Relaxed surfaces of MgRu2P (Cmcm)

Miller indices refer to the conventional cell with roughly a = 3.1 Å, b = 12.1 Å, c = 6.1 Å. A slab's termination, or an adsorbate's site, needn't be the most stable one. Unless it was free, the lattice is the bulk crystal's, which may come from another functional.

A (010) slab (4 Mg, 4 P and 8 Ru atoms), relaxed in RPBE:
16
Lattice="3.1489 0 0 0 6.1735 0 0 0 26.5003" pbc="T T F"
Mg 0 1.543 7.338
Ru 1.574 0.008 9.004
Ru 1.574 3.078 9.004
P 0 4.63 9.666
P 1.574 1.543 10.67
Ru 0 0.005 11.478
Ru 0 3.081 11.478
Mg 1.574 4.63 13.164
Mg 1.574 1.543 13.336
Ru 0 3.092 15.023
Ru 0 6.168 15.023
P 1.574 4.63 15.831
P 0 1.543 16.834
Ru 1.574 3.095 17.496
Ru 1.574 6.165 17.496
Mg 0 4.63 19.163

A (010) slab with H2O added as an adsorbate (2 H, 8 Mg, 1 O, 8 P and 16 Ru atoms), relaxed in RPBE with the first 24 atoms held:
35
Lattice="-6.2978 0 0 -3.1489 -6.1735 0 0 0 26.5003" pbc="T T F"
Mg -6.298 -4.63 6.088
Mg -3.149 -4.63 6.088
Ru -7.872 -6.165 7.754
Ru -4.723 -6.165 7.754
Ru -7.872 -3.095 7.754
Ru -4.723 -3.095 7.754
P -6.298 -1.543 8.416
P -3.149 -1.543 8.416
P -7.872 -4.63 9.42
P -4.723 -4.63 9.42
Ru -6.298 -6.168 10.228
Ru -3.149 -6.168 10.228
Ru -6.298 -3.092 10.228
Ru -3.149 -3.092 10.228
Mg -4.723 -1.543 11.914
Mg -1.574 -1.543 11.914
Mg -7.872 -4.63 12.086
Mg -4.723 -4.63 12.086
Ru -6.298 -3.081 13.773
Ru -3.149 -3.081 13.773
Ru -6.298 -0.005 13.773
Ru -3.149 -0.005 13.773
P -4.723 -1.543 14.581
P -1.574 -1.543 14.581
P -6.298 -4.634 15.581
P -3.149 -4.642 15.59
Ru -4.723 -3.087 16.237
Ru -1.574 -3.087 16.237
Ru -4.715 -0.015 16.254
Ru -1.583 -0.015 16.254
Mg -6.298 -1.532 17.879
Mg -3.149 -1.57 17.994
H -3.911 -3.617 19.286
H -2.387 -3.617 19.286
O -3.149 -3.105 19.64

A (010) slab with NH3 added as an adsorbate (3 H, 8 Mg, 1 N, 8 P and 16 Ru atoms), relaxed in RPBE with the first 24 atoms held:
36
Lattice="-6.2978 0 0 -3.1489 -6.1735 0 0 0 26.5003" pbc="T T F"
Mg -6.298 -4.63 6.088
Mg -3.149 -4.63 6.088
Ru -7.872 -6.165 7.754
Ru -4.723 -6.165 7.754
Ru -7.872 -3.095 7.754
Ru -4.723 -3.095 7.754
P -6.298 -1.543 8.416
P -3.149 -1.543 8.416
P -7.872 -4.63 9.42
P -4.723 -4.63 9.42
Ru -6.298 -6.168 10.228
Ru -3.149 -6.168 10.228
Ru -6.298 -3.092 10.228
Ru -3.149 -3.092 10.228
Mg -4.723 -1.543 11.914
Mg -1.574 -1.543 11.914
Mg -7.872 -4.63 12.086
Mg -4.723 -4.63 12.086
Ru -6.298 -3.081 13.773
Ru -3.149 -3.081 13.773
Ru -6.298 -0.005 13.773
Ru -3.149 -0.005 13.773
P -4.723 -1.543 14.581
P -1.574 -1.543 14.581
P -6.298 -4.618 15.589
P -3.149 -4.632 15.581
Ru -4.719 -0.002 16.238
Ru -1.579 -0.002 16.238
Ru -4.711 -3.075 16.253
Ru -1.587 -3.075 16.253
Mg -6.298 -1.563 17.859
Mg -3.15 -1.516 18.005
H -5.493 -5.795 19.734
H -7.124 -5.813 19.77
N -3.149 -0.234 19.911
H -3.124 -0.513 20.897
